Relaxed structures from a DFT study of Pt on Ta's site in Ta2O5 (C2/c)

They can include metastable forms and reference structures, such as a clean host or a free molecule. Learned potentials proposed many of the starting structures, and made any amorphous part.

A periodic cell (O120PtTa47, charge +1, atomic moments summing to 1.8 μB), relaxed in r2SCAN:
168
Lattice="-12.8228 0 -0.0563 -3.7247 7.3006 -10.7666 -3.7247 -7.3006 -10.7666" pbc="T T T"
O -17.848 -0.352 -20.883
O -7.722 0.47 -20.172
O -10.562 -0.353 -19.547
O -13.075 0.282 -19.018
O -16.003 -0.262 -18.73
O -12.078 -2.084 -18.177
O -18.509 0.387 -18.24
Ta -10.241 -1.203 -17.6
Ta -16.598 1.252 -17.601
O -8.465 -0.494 -17.505
Ta -13.061 1.249 -17.453
O -14.846 1.967 -17.539
Ta -6.706 -1.233 -17.403
O -17.668 -2.077 -16.898
O -11.253 0.35 -16.86
O -17.658 2.778 -16.899
O -13.772 -0.257 -16.354
O -7.362 -2.715 -16.3
O -7.345 2.159 -16.314
O -16.646 0.271 -16.055
O -10.239 -2.165 -16.026
O -10.231 2.708 -16.033
O -12.751 -2.769 -15.494
O -6.332 -0.341 -15.487
O -12.744 2.094 -15.496
Ta -10.912 -3.667 -14.915
O -15.54 -1.934 -14.852
Ta -17.324 -1.243 -14.94
Ta -10.902 1.218 -14.913
O -15.543 2.925 -14.856
Ta -17.316 3.634 -14.944
O -9.134 -4.374 -14.812
Ta -13.768 -1.21 -14.791
O -9.13 0.499 -14.822
Ta -13.768 3.639 -14.755
Ta -7.358 -3.682 -14.717
Ta -7.354 1.204 -14.735
O -11.921 -0.342 -14.176
O -5.512 2.089 -14.155
O -11.929 4.528 -14.171
O -5.508 -2.785 -14.147
O -14.428 0.274 -13.65
O -14.442 -4.616 -13.604
O -8.015 -2.165 -13.616
O -8.022 2.703 -13.619
O -14.443 5.137 -13.638
O -17.317 -5.14 -13.379
O -17.321 -0.27 -13.377
O -17.322 4.598 -13.377
O -10.919 -2.694 -13.345
O -10.913 2.176 -13.341
O -6.999 -4.521 -12.781
O -13.424 -2.07 -12.825
O -7.001 0.344 -12.793
O -13.421 2.784 -12.808
O -7.01 5.21 -12.787
Ta -11.544 -1.162 -12.251
Ta -11.57 -6.093 -12.239
Ta -5.16 -3.647 -12.197
Ta -5.167 1.24 -12.204
O -16.211 1.939 -12.168
Ta -11.588 3.684 -12.223
Ta -5.176 6.097 -12.201
O -9.804 -5.364 -12.127
Ta -14.383 -3.561 -12.096
O -16.196 -2.963 -12.139
O -9.782 -0.479 -12.135
Ta -14.435 1.239 -12.077
O -9.806 4.377 -12.133
Ta -14.467 6.108 -12.069
Ta -8.019 -6.067 -12.027
Ta -8.003 -1.201 -12.045
Ta -8.03 3.667 -12.045
O -12.651 -4.545 -11.475
O -6.173 -2.099 -11.462
O -12.586 0.351 -11.5
O -6.185 2.779 -11.465
O -12.611 5.228 -11.471
O -15.092 -0.28 -10.964
O -15.117 4.594 -10.961
O -15.094 -5.195 -10.883
O -8.687 -2.702 -10.938
O -8.694 2.165 -10.93
O -8.693 7.033 -10.927
O -11.597 -7.024 -10.651
O -11.599 -2.166 -10.686
O -11.586 2.709 -10.659
O -5.113 -4.633 -10.635
O -5.167 0.269 -10.637
O -5.172 5.134 -10.632
O -7.643 -5.206 -10.1
O -14.111 -2.815 -10.127
O -7.674 -0.346 -10.101
O -14.094 2.083 -10.129
O -7.682 4.521 -10.099
Ta -12.224 -3.647 -9.56
Ta -5.762 -6.134 -9.508
O -10.461 -4.371 -9.466
Ta -5.836 -1.226 -9.513
O -10.473 0.493 -9.458
Ta -12.247 1.201 -9.546
Ta -5.84 3.63 -9.516
Ta -12.254 6.069 -9.536
Ta -8.672 -3.677 -9.373
O -4.061 -1.939 -9.424
Ta -15.114 -1.228 -9.384
Ta -8.695 1.199 -9.361
O -4.063 2.925 -9.422
Ta -15.108 3.625 -9.394
O -10.475 5.379 -9.442
Ta -8.688 6.067 -9.358
Pt -15.02 -6.079 -9.266
O -13.248 -5.223 -8.809
O -6.848 -2.777 -8.783
O -13.264 -0.351 -8.817
O -6.858 2.087 -8.777
O -13.271 4.52 -8.808
O -9.356 -2.17 -8.252
O -2.981 -4.586 -8.246
O -2.957 0.27 -8.221
O -9.368 2.699 -8.241
O -2.955 5.136 -8.217
O -5.832 -5.134 -7.953
O -12.248 -2.704 -7.982
O -12.256 2.164 -7.976
O -5.838 -0.265 -7.943
O -5.844 4.593 -7.944
O -8.337 -4.512 -7.419
O -14.758 -2.088 -7.449
O -8.35 0.346 -7.414
O -14.767 2.78 -7.442
Ta -12.918 -1.193 -6.863
Ta -12.923 3.668 -6.863
Ta -6.495 -3.634 -6.842
O -11.141 -0.496 -6.775
Ta -6.514 1.237 -6.83
O -11.148 4.376 -6.769
O -4.723 -2.921 -6.747
Ta -9.364 -1.206 -6.685
O -4.737 1.942 -6.736
Ta -9.372 3.669 -6.676
Ta -2.951 -3.628 -6.646
Ta -2.962 1.238 -6.648
O -7.521 -2.087 -6.093
O -13.939 0.346 -6.129
O -7.533 2.782 -6.087
O -10.034 -2.7 -5.559
O -3.628 -0.266 -5.532
O -10.043 2.176 -5.543
O -12.925 -2.165 -5.298
O -6.517 0.274 -5.258
O -12.932 2.705 -5.293
O -2.616 -2.785 -4.723
O -9.025 -0.343 -4.728
O -2.616 2.085 -4.701
Ta -7.181 -1.242 -4.159
Ta -13.593 1.192 -4.181
O -5.407 -1.939 -4.055
O -11.817 0.49 -4.089
Ta -3.63 -1.23 -3.962
Ta -10.042 1.19 -3.988
O -1.791 -0.349 -3.387
O -8.205 2.092 -3.395
O -4.291 0.269 -2.836
O -7.188 -0.277 -2.575
O -9.706 0.344 -2.033
O -12.506 -0.476 -1.411
O -2.454 0.343 -0.687

A periodic cell (O120PtTa47, charge +3, atomic moments summing to 1.8 μB), relaxed in r2SCAN:
168
Lattice="-12.8228 0 -0.0563 -3.7247 7.3006 -10.7666 -3.7247 -7.3006 -10.7666" pbc="T T T"
O -17.866 -0.289 -20.864
O -7.718 0.492 -20.142
O -10.56 -0.349 -19.542
O -13.074 0.27 -19.022
O -16.003 -0.266 -18.738
O -12.068 -2.091 -18.178
O -18.505 0.386 -18.245
Ta -10.228 -1.212 -17.592
Ta -16.585 1.243 -17.596
O -8.46 -0.491 -17.496
Ta -13.061 1.234 -17.454
O -14.837 1.966 -17.545
Ta -6.712 -1.254 -17.381
O -17.668 -2.083 -16.892
O -11.25 0.34 -16.86
O -17.658 2.767 -16.906
O -13.772 -0.264 -16.362
O -7.373 -2.728 -16.298
O -7.344 2.152 -16.323
O -16.638 0.262 -16.054
O -10.232 -2.178 -16.022
O -10.228 2.701 -16.036
O -12.748 -2.771 -15.492
O -6.326 -0.345 -15.488
O -12.736 2.082 -15.505
Ta -10.914 -3.668 -14.908
O -15.537 -1.943 -14.851
Ta -17.317 -1.249 -14.939
Ta -10.89 1.209 -14.911
O -15.538 2.907 -14.866
Ta -17.303 3.626 -14.947
O -9.14 -4.387 -14.799
Ta -13.771 -1.211 -14.793
O -9.124 0.488 -14.82
Ta -13.759 3.611 -14.775
Ta -7.367 -3.695 -14.711
Ta -7.35 1.199 -14.738
O -11.919 -0.344 -14.175
O -5.512 2.088 -14.157
O -11.942 4.531 -14.172
O -5.511 -2.789 -14.143
O -14.427 0.274 -13.657
O -14.469 5.125 -13.675
O -14.451 -4.623 -13.599
O -8.016 -2.174 -13.614
O -8.022 2.698 -13.625
O -17.32 -5.142 -13.377
O -17.317 -0.271 -13.378
O -17.312 4.596 -13.381
O -10.921 -2.695 -13.339
O -10.914 2.178 -13.344
O -7.002 -4.53 -12.778
O -13.424 -2.067 -12.83
O -6.997 0.339 -12.797
O -13.425 2.788 -12.814
O -7.004 5.203 -12.789
Ta -11.541 -1.153 -12.255
Ta -11.582 -6.087 -12.246
Ta -5.152 -3.641 -12.211
Ta -5.158 1.237 -12.208
O -16.208 1.946 -12.169
Ta -11.589 3.676 -12.226
Ta -5.168 6.09 -12.208
O -9.818 -5.378 -12.102
Ta -14.383 -3.548 -12.106
O -16.198 -2.953 -12.142
O -9.782 -0.477 -12.133
Ta -14.435 1.236 -12.082
Ta -8.037 3.661 -12.053
O -9.809 4.376 -12.135
Ta -14.461 6.085 -12.129
Ta -8.022 -6.073 -12.032
Ta -8.004 -1.2 -12.048
O -12.669 -4.549 -11.474
O -6.179 -2.108 -11.459
O -12.588 0.353 -11.502
O -6.187 2.773 -11.464
O -12.62 5.234 -11.462
O -15.092 -0.279 -10.966
O -15.141 -5.191 -10.877
O -8.691 -2.699 -10.936
O -8.694 2.171 -10.926
O -15.101 4.658 -10.922
O -8.698 7.035 -10.919
O -11.608 -2.164 -10.686
O -11.589 2.711 -10.659
O -11.691 -7.029 -10.635
O -5.1 -4.641 -10.642
O -5.165 0.264 -10.641
O -5.164 5.127 -10.636
O -7.633 -5.205 -10.096
O -14.124 -2.826 -10.132
O -7.672 -0.343 -10.105
O -14.096 2.094 -10.135
O -7.668 4.524 -10.106
Ta -12.222 -3.637 -9.569
Ta -5.789 -6.113 -9.52
O -10.465 -4.378 -9.467
Ta -5.831 -1.226 -9.515
O -10.476 0.491 -9.459
Ta -12.25 1.2 -9.546
Ta -5.831 3.622 -9.52
Ta -12.201 6.017 -9.519
Ta -8.683 -3.664 -9.368
O -4.063 -1.943 -9.422
Ta -15.12 -1.224 -9.384
Ta -8.702 1.197 -9.359
O -4.055 2.922 -9.431
Ta -15.107 3.624 -9.382
O -10.448 5.347 -9.431
Ta -8.662 6.064 -9.353
Pt -15.035 -6.066 -9.244
O -13.274 -5.223 -8.805
O -6.854 -2.774 -8.779
O -13.269 -0.352 -8.818
O -6.86 2.092 -8.772
O -13.266 4.522 -8.803
O -2.986 -4.585 -8.251
O -9.361 -2.18 -8.244
O -2.96 0.269 -8.221
O -9.367 2.693 -8.235
O -2.95 5.14 -8.211
O -5.821 -5.128 -7.958
O -12.255 -2.707 -7.986
O -12.262 2.165 -7.976
O -5.837 4.6 -7.953
O -5.84 -0.261 -7.945
O -8.319 -4.526 -7.424
O -14.76 -2.095 -7.45
O -8.35 0.338 -7.415
O -14.768 2.784 -7.444
Ta -12.924 -1.194 -6.864
Ta -12.919 3.659 -6.851
Ta -6.499 -3.622 -6.832
O -11.146 -0.496 -6.775
Ta -6.512 1.234 -6.824
O -11.148 4.378 -6.771
O -4.721 -2.921 -6.743
Ta -9.375 -1.201 -6.677
O -4.738 1.943 -6.733
Ta -9.375 3.668 -6.671
Ta -2.951 -3.617 -6.62
Ta -2.964 1.237 -6.647
O -7.524 -2.089 -6.086
O -13.943 0.344 -6.127
O -7.539 2.772 -6.078
O -10.031 -2.71 -5.567
O -3.631 -0.268 -5.53
O -10.051 2.178 -5.543
O -12.929 -2.174 -5.303
O -6.52 0.268 -5.252
O -12.93 2.699 -5.284
O -2.616 -2.791 -4.728
O -9.028 -0.343 -4.727
O -2.616 2.082 -4.698
Ta -7.182 -1.24 -4.15
Ta -13.596 1.187 -4.179
O -5.411 -1.943 -4.051
O -11.823 0.478 -4.087
Ta -3.635 -1.231 -3.963
Ta -10.056 1.19 -3.992
O -1.798 -0.353 -3.384
O -8.215 2.087 -3.378
O -4.302 0.263 -2.836
O -7.194 -0.278 -2.559
O -9.715 0.336 -2.037
O -12.5 -0.474 -1.401
O -2.462 0.334 -0.684

A periodic cell (O120PtTa47, charge -3), relaxed in r2SCAN:
168
Lattice="-12.8228 0 -0.0563 -3.7247 7.3006 -10.7666 -3.7247 -7.3006 -10.7666" pbc="T T T"
O -17.765 -0.427 -20.937
O -8.105 0.144 -20.302
O -10.693 -0.333 -19.508
O -13.175 0.267 -18.985
O -15.994 -0.296 -18.729
O -12.101 -2.088 -18.174
O -18.497 0.314 -18.106
Ta -16.712 1.244 -17.713
Ta -10.272 -1.163 -17.625
O -8.491 -0.483 -17.492
Ta -6.734 -1.215 -17.417
Ta -13.132 1.24 -17.407
O -14.879 1.888 -17.378
O -17.679 -2.092 -16.889
O -17.663 2.793 -16.864
O -11.247 0.365 -16.844
O -7.365 -2.709 -16.302
O -13.718 -0.297 -16.284
O -7.35 2.186 -16.289
O -10.262 -2.165 -16.061
O -16.651 0.278 -16.051
O -10.226 2.721 -16.013
O -12.751 -2.802 -15.489
O -6.362 -0.346 -15.465
O -12.741 2.112 -15.477
Ta -17.298 -1.179 -14.98
Ta -10.889 -3.656 -14.92
Ta -10.908 1.223 -14.918
Ta -17.326 3.658 -14.95
O -9.112 -4.36 -14.824
O -15.549 -1.955 -14.846
O -9.128 0.513 -14.826
O -15.549 2.955 -14.812
Ta -7.33 -3.65 -14.708
Ta -13.77 -1.277 -14.709
Ta -7.352 1.212 -14.737
Ta -13.779 3.665 -14.736
O -5.512 -2.763 -14.153
O -11.924 -0.321 -14.197
O -11.91 4.523 -14.174
O -5.51 2.106 -14.145
O -14.413 -4.597 -13.635
O -8.019 -2.143 -13.62
O -14.446 0.268 -13.634
O -8.025 2.715 -13.603
O -14.4 5.152 -13.613
O -17.316 -5.115 -13.386
O -10.874 -2.683 -13.362
O -17.322 -0.257 -13.373
O -17.342 4.636 -13.383
O -10.906 2.171 -13.332
O -7.014 -4.508 -12.794
O -13.383 -2.082 -12.806
O -6.999 0.367 -12.782
O -13.415 2.786 -12.806
O -7.017 5.231 -12.787
Ta -11.605 -1.18 -12.267
Ta -11.584 -6.054 -12.223
O -9.819 -5.335 -12.181
Ta -5.145 -3.602 -12.201
O -9.796 -0.451 -12.2
Ta -5.166 1.242 -12.212
O -16.214 1.956 -12.164
Ta -11.573 3.684 -12.232
Ta -5.167 6.14 -12.185
Ta -8.048 -6.043 -12.058
O -16.205 -2.913 -12.14
Ta -14.436 1.243 -12.076
O -9.798 4.391 -12.141
Ta -8.049 -1.17 -12.049
Ta -8.02 3.69 -12.04
Ta -14.454 6.151 -12.025
Ta -14.478 -3.771 -11.949
O -12.523 -4.476 -11.468
O -6.157 -2.059 -11.464
O -12.597 0.384 -11.498
O -6.201 2.776 -11.466
O -12.59 5.207 -11.501
O -15.135 4.589 -10.976
O -15.05 -5.172 -10.938
O -8.654 -2.648 -10.928
O -15.097 -0.252 -10.947
O -8.706 2.181 -10.921
O -8.736 7.051 -10.94
O -11.555 -7.019 -10.657
O -5.158 -4.605 -10.657
O -11.455 -2.026 -10.664
O -11.572 2.725 -10.654
O -5.183 5.088 -10.679
O -5.149 0.291 -10.631
O -7.742 -5.187 -10.166
O -14.038 -2.748 -10.116
O -7.664 -0.318 -10.1
O -14.092 2.104 -10.13
O -7.692 4.541 -10.098
Ta -5.807 -6.143 -9.556
Ta -12.162 -3.557 -9.568
Ta -12.243 1.222 -9.553
Ta -12.277 6.08 -9.557
O -10.386 -4.299 -9.527
Ta -5.816 -1.221 -9.53
Ta -5.853 3.645 -9.52
O -10.491 5.352 -9.463
Ta -8.64 -3.66 -9.362
O -4.039 -1.927 -9.421
Ta -15.083 -1.224 -9.376
O -10.471 0.505 -9.447
Ta -8.694 1.209 -9.357
O -4.075 2.929 -9.421
Ta -15.12 3.64 -9.401
Ta -8.734 6.106 -9.356
Pt -14.963 -6.166 -9.219
O -6.811 -2.761 -8.779
O -13.278 -0.288 -8.806
O -6.86 2.099 -8.78
O -13.28 4.51 -8.809
O -12.754 -5.003 -8.595
O -2.89 -4.615 -8.199
O -9.332 -2.129 -8.237
O -2.962 0.278 -8.215
O -9.369 2.708 -8.24
O -2.969 5.122 -8.218
O -12.143 -2.515 -8.011
O -5.828 -0.247 -7.961
O -12.246 2.18 -7.978
O -5.845 4.622 -7.964
O -5.805 -5.147 -7.924
O -14.72 -2.065 -7.452
O -8.353 -4.525 -7.423
O -8.335 0.364 -7.411
O -14.764 2.781 -7.445
Ta -6.463 -3.681 -6.863
Ta -12.871 -1.163 -6.856
Ta -12.933 3.686 -6.866
O -4.718 -2.915 -6.754
Ta -6.505 1.244 -6.832
O -11.153 4.382 -6.765
Ta -2.929 -3.635 -6.688
Ta -9.336 -1.196 -6.661
O -11.106 -0.433 -6.713
O -4.73 1.957 -6.742
Ta -9.378 3.674 -6.668
Ta -2.953 1.242 -6.644
O -7.516 -2.088 -6.092
O -13.939 0.376 -6.121
O -7.525 2.782 -6.103
O -10.045 -2.687 -5.551
O -10.038 2.164 -5.566
O -3.626 -0.261 -5.539
O -12.907 -2.144 -5.293
O -6.494 0.277 -5.266
O -12.923 2.711 -5.299
O -2.605 -2.759 -4.701
O -9.003 -0.329 -4.712
O -2.61 2.098 -4.702
Ta -7.184 -1.233 -4.155
Ta -13.591 1.209 -4.179
O -5.401 -1.938 -4.059
O -11.816 0.504 -4.081
Ta -3.631 -1.226 -3.965
Ta -10.043 1.231 -3.972
O -1.792 -0.328 -3.381
O -8.185 2.098 -3.416
O -4.311 0.282 -2.869
O -7.18 -0.265 -2.584
O -9.684 0.362 -2.04
O -12.491 -0.463 -1.446
O -2.527 0.349 -0.746

A periodic cell (O120PtTa47, charge -2, atomic moments summing to 0.9 μB), relaxed in r2SCAN:
168
Lattice="-12.8228 0 -0.0563 -3.7247 7.3006 -10.7666 -3.7247 -7.3006 -10.7666" pbc="T T T"
O -17.772 -0.417 -20.94
O -7.916 0.329 -20.222
O -10.623 -0.361 -19.524
O -13.121 0.256 -18.986
O -15.984 -0.28 -18.724
O -12.086 -2.101 -18.174
O -18.481 0.34 -18.152
Ta -10.246 -1.195 -17.614
Ta -16.627 1.249 -17.622
O -8.471 -0.499 -17.493
O -14.85 1.931 -17.454
Ta -6.695 -1.197 -17.425
Ta -13.084 1.216 -17.41
O -17.669 -2.095 -16.889
O -17.657 2.78 -16.87
O -11.246 0.343 -16.846
O -7.349 -2.706 -16.298
O -13.741 -0.29 -16.286
O -7.348 2.16 -16.292
O -10.251 -2.176 -16.043
O -16.651 0.26 -16.043
O -10.233 2.696 -16.013
O -12.75 -2.804 -15.495
O -6.345 -0.353 -15.465
O -12.742 2.089 -15.472
Ta -10.902 -3.675 -14.917
Ta -17.318 -1.235 -14.948
Ta -10.911 1.2 -14.897
Ta -17.331 3.638 -14.938
O -9.125 -4.382 -14.832
O -15.551 -1.96 -14.849
O -9.13 0.491 -14.815
O -15.552 2.931 -14.829
Ta -7.35 -3.668 -14.727
Ta -13.77 -1.279 -14.713
Ta -7.355 1.195 -14.73
Ta -13.777 3.644 -14.734
O -5.52 -2.783 -14.152
O -11.928 -0.348 -14.179
O -11.914 4.507 -14.168
O -5.514 2.084 -14.141
O -14.421 -4.603 -13.656
O -8.028 -2.168 -13.614
O -14.446 0.255 -13.629
O -8.024 2.699 -13.606
O -14.411 5.129 -13.615
O -17.326 -5.135 -13.378
O -10.891 -2.713 -13.351
O -17.327 -0.277 -13.37
O -17.335 4.601 -13.366
O -10.906 2.156 -13.324
O -7.015 -4.524 -12.79
O -13.406 -2.105 -12.804
O -7.012 0.343 -12.778
O -13.418 2.768 -12.799
O -7.014 5.21 -12.779
Ta -11.581 -6.07 -12.224
O -9.809 -5.357 -12.159
Ta -5.165 -3.628 -12.192
O -16.227 -2.917 -12.162
Ta -11.62 -1.225 -12.237
O -9.818 -0.499 -12.162
Ta -5.173 1.225 -12.202
O -16.218 1.932 -12.158
Ta -11.582 3.671 -12.218
Ta -5.174 6.109 -12.191
Ta -14.439 1.226 -12.067
O -9.802 4.372 -12.131
Ta -8.034 -6.059 -12.039
Ta -14.496 -3.764 -11.982
Ta -8.055 -1.197 -12.044
Ta -8.027 3.667 -12.038
Ta -14.453 6.135 -12.035
O -12.558 -4.521 -11.468
O -6.186 -2.085 -11.46
O -12.601 0.35 -11.485
O -6.191 2.77 -11.461
O -12.592 5.199 -11.492
O -15.115 -5.18 -10.994
O -15.125 4.577 -10.97
O -8.691 -2.689 -10.921
O -15.102 -0.274 -10.944
O -8.699 2.158 -10.925
O -8.709 7.03 -10.928
O -11.552 -7.034 -10.657
O -5.175 -4.603 -10.635
O -11.54 -2.126 -10.648
O -5.168 0.266 -10.629
O -11.578 2.7 -10.649
O -5.179 5.113 -10.643
O -7.726 -5.204 -10.133
O -14.076 -2.787 -10.112
O -7.68 -0.347 -10.097
O -14.093 2.083 -10.121
O -7.687 4.516 -10.094
Ta -5.778 -6.15 -9.528
O -10.444 -4.36 -9.451
Ta -12.22 -3.65 -9.537
Ta -5.837 -1.246 -9.521
Ta -12.249 1.194 -9.545
Ta -5.845 3.626 -9.516
O -10.483 5.358 -9.455
Ta -12.276 6.08 -9.542
Ta -8.673 -3.685 -9.359
O -4.058 -1.943 -9.421
Ta -15.099 -1.251 -9.379
O -10.474 0.486 -9.446
Ta -8.698 1.191 -9.355
O -4.068 2.919 -9.421
Ta -15.112 3.63 -9.395
Ta -8.714 6.072 -9.355
Pt -15.007 -6.14 -9.271
O -6.843 -2.783 -8.776
O -13.27 -0.338 -8.802
O -6.858 2.08 -8.78
O -13.273 4.506 -8.803
O -13.056 -5.145 -8.694
O -2.951 -4.598 -8.226
O -9.353 -2.161 -8.233
O -2.956 0.26 -8.212
O -9.368 2.697 -8.246
O -2.959 5.125 -8.218
O -12.207 -2.645 -7.974
O -5.84 -0.271 -7.955
O -12.254 2.158 -7.973
O -5.831 -5.147 -7.93
O -5.839 4.59 -7.948
O -8.355 -4.536 -7.407
O -14.744 -2.086 -7.441
O -8.345 0.345 -7.412
O -14.767 2.772 -7.439
Ta -12.9 -1.197 -6.854
Ta -12.929 3.667 -6.864
Ta -6.482 -3.677 -6.844
Ta -6.509 1.226 -6.83
O -11.15 4.366 -6.766
Ta -2.945 -3.656 -6.681
O -4.726 -2.932 -6.738
Ta -9.351 -1.212 -6.663
O -11.129 -0.481 -6.742
O -4.732 1.935 -6.742
Ta -9.374 3.658 -6.671
Ta -2.955 1.227 -6.645
O -7.524 -2.102 -6.09
O -13.941 0.35 -6.119
O -7.526 2.769 -6.101
O -10.035 2.148 -5.572
O -10.044 -2.704 -5.545
O -3.628 -0.274 -5.532
O -12.92 -2.159 -5.28
O -6.503 0.26 -5.265
O -12.929 2.698 -5.293
O -2.611 -2.782 -4.695
O -9.013 -0.348 -4.718
O -2.615 2.082 -4.7
Ta -13.596 1.194 -4.175
O -5.407 -1.949 -4.054
Ta -7.19 -1.246 -4.15
O -11.82 0.489 -4.084
Ta -3.635 -1.242 -3.962
Ta -10.047 1.213 -3.978
O -1.79 -0.349 -3.379
O -8.19 2.08 -3.415
O -4.298 0.26 -2.845
O -7.182 -0.278 -2.581
O -9.688 0.345 -2.048
O -12.499 -0.488 -1.427
O -2.485 0.339 -0.709

A periodic cell (O120PtTa47, atomic moments summing to 0.9 μB), relaxed in r2SCAN:
168
Lattice="-12.8228 0 -0.0563 -3.7247 7.3006 -10.7666 -3.7247 -7.3006 -10.7666" pbc="T T T"
O -17.814 -0.363 -20.902
O -7.738 0.495 -20.202
O -10.566 -0.357 -19.544
O -13.083 0.276 -19.005
O -15.994 -0.263 -18.729
O -12.08 -2.088 -18.177
O -18.496 0.377 -18.216
Ta -10.243 -1.198 -17.604
Ta -16.617 1.249 -17.605
O -8.466 -0.493 -17.507
O -14.856 1.958 -17.53
Ta -6.699 -1.21 -17.42
Ta -13.075 1.242 -17.438
O -17.668 -2.078 -16.897
O -11.256 0.347 -16.855
O -17.659 2.781 -16.89
O -7.355 -2.705 -16.301
O -13.769 -0.265 -16.327
O -7.351 2.164 -16.302
O -16.649 0.271 -16.052
O -10.243 -2.166 -16.031
O -10.235 2.702 -16.028
O -12.752 -2.778 -15.493
O -6.336 -0.342 -15.483
O -12.748 2.093 -15.487
Ta -10.909 -3.669 -14.915
Ta -17.327 -1.241 -14.942
Ta -10.91 1.211 -14.908
Ta -17.32 3.633 -14.942
O -9.132 -4.374 -14.822
O -15.548 -1.941 -14.848
Ta -13.772 -1.232 -14.765
O -9.134 0.497 -14.819
O -15.546 2.927 -14.846
Ta -7.356 -3.673 -14.727
Ta -7.357 1.201 -14.734
Ta -13.773 3.646 -14.743
O -5.513 -2.782 -14.151
O -11.928 -0.347 -14.171
O -5.515 2.086 -14.15
O -11.923 4.521 -14.169
O -14.433 -4.615 -13.617
O -8.021 -2.165 -13.616
O -14.435 0.264 -13.638
O -8.024 2.702 -13.612
O -14.428 5.138 -13.619
O -17.323 -5.137 -13.378
O -17.324 -0.272 -13.375
O -17.328 4.594 -13.374
O -10.914 -2.7 -13.345
O -10.913 2.169 -13.335
O -7.004 -4.519 -12.785
O -13.427 -2.094 -12.806
O -7.008 0.344 -12.787
O -13.421 2.778 -12.802
O -7.011 5.21 -12.784
Ta -11.569 -6.085 -12.232
Ta -5.171 -3.644 -12.192
Ta -11.57 -1.185 -12.243
Ta -5.17 1.236 -12.203
O -16.214 1.937 -12.164
Ta -11.587 3.68 -12.219
Ta -5.176 6.098 -12.2
O -9.8 -5.359 -12.139
Ta -14.413 -3.624 -12.06
O -16.203 -2.961 -12.134
O -9.798 -0.49 -12.137
Ta -14.438 1.234 -12.071
O -9.806 4.375 -12.13
Ta -8.021 -6.062 -12.026
Ta -8.02 -1.202 -12.045
Ta -8.03 3.668 -12.041
Ta -14.461 6.126 -12.046
O -12.622 -4.545 -11.476
O -6.179 -2.088 -11.466
O -12.592 0.347 -11.493
O -6.187 2.778 -11.463
O -12.604 5.218 -11.475
O -15.149 -5.216 -10.961
O -15.099 -0.276 -10.956
O -15.117 4.59 -10.961
O -8.69 -2.701 -10.933
O -8.696 2.162 -10.927
O -8.691 7.032 -10.928
O -11.564 -7.028 -10.657
O -11.587 -2.163 -10.672
O -11.584 2.704 -10.655
O -5.157 -4.602 -10.627
O -5.17 0.269 -10.634
O -5.173 5.133 -10.631
O -7.664 -5.21 -10.105
O -14.101 -2.8 -10.118
O -7.678 -0.347 -10.1
O -14.093 2.082 -10.125
O -7.684 4.519 -10.096
Ta -12.228 -3.651 -9.555
Ta -5.745 -6.145 -9.515
O -10.463 -4.373 -9.46
Ta -5.838 -1.234 -9.516
O -10.474 0.49 -9.453
Ta -12.249 1.198 -9.543
Ta -5.841 3.631 -9.514
Ta -12.271 6.082 -9.539
Ta -8.674 -3.686 -9.371
O -4.062 -1.939 -9.422
Ta -15.109 -1.238 -9.383
Ta -8.697 1.196 -9.358
O -4.065 2.924 -9.421
Ta -15.109 3.628 -9.393
O -10.479 5.381 -9.446
Ta -8.698 6.07 -9.357
Pt -15.004 -6.066 -9.27
O -13.229 -5.214 -8.806
O -6.85 -2.78 -8.782
O -13.265 -0.349 -8.81
O -6.859 2.085 -8.778
O -13.271 4.516 -8.805
O -2.968 -4.581 -8.233
O -9.357 -2.172 -8.248
O -2.954 0.268 -8.217
O -9.37 2.698 -8.242
O -2.96 5.134 -8.22
O -5.832 -5.138 -7.95
O -12.245 -2.702 -7.975
O -12.255 2.163 -7.973
O -5.84 -0.267 -7.948
O -5.844 4.59 -7.941
O -8.347 -4.52 -7.415
O -14.757 -2.082 -7.442
O -8.35 0.344 -7.413
O -14.766 2.779 -7.44
Ta -12.916 -1.198 -6.859
Ta -12.925 3.671 -6.864
Ta -6.495 -3.651 -6.845
O -11.139 -0.498 -6.769
Ta -6.513 1.234 -6.831
O -11.148 4.375 -6.766
Ta -2.954 -3.631 -6.653
O -4.728 -2.922 -6.744
Ta -9.36 -1.211 -6.681
O -4.735 1.939 -6.739
Ta -9.373 3.667 -6.674
Ta -2.959 1.236 -6.648
O -7.523 -2.094 -6.094
O -13.938 0.347 -6.124
O -7.531 2.779 -6.092
O -10.038 -2.7 -5.552
O -10.04 2.17 -5.55
O -3.628 -0.267 -5.53
O -12.924 -2.164 -5.29
O -6.513 0.268 -5.262
O -12.932 2.705 -5.293
O -2.615 -2.782 -4.715
O -9.021 -0.346 -4.727
O -2.615 2.086 -4.701
Ta -7.183 -1.245 -4.157
Ta -13.593 1.196 -4.178
O -5.405 -1.941 -4.054
O -11.817 0.493 -4.087
Ta -3.631 -1.231 -3.961
Ta -10.039 1.193 -3.986
O -1.788 -0.349 -3.385
O -8.198 2.089 -3.407
O -4.289 0.267 -2.835
O -7.185 -0.276 -2.581
O -9.696 0.346 -2.041
O -12.504 -0.49 -1.421
O -2.452 0.346 -0.691
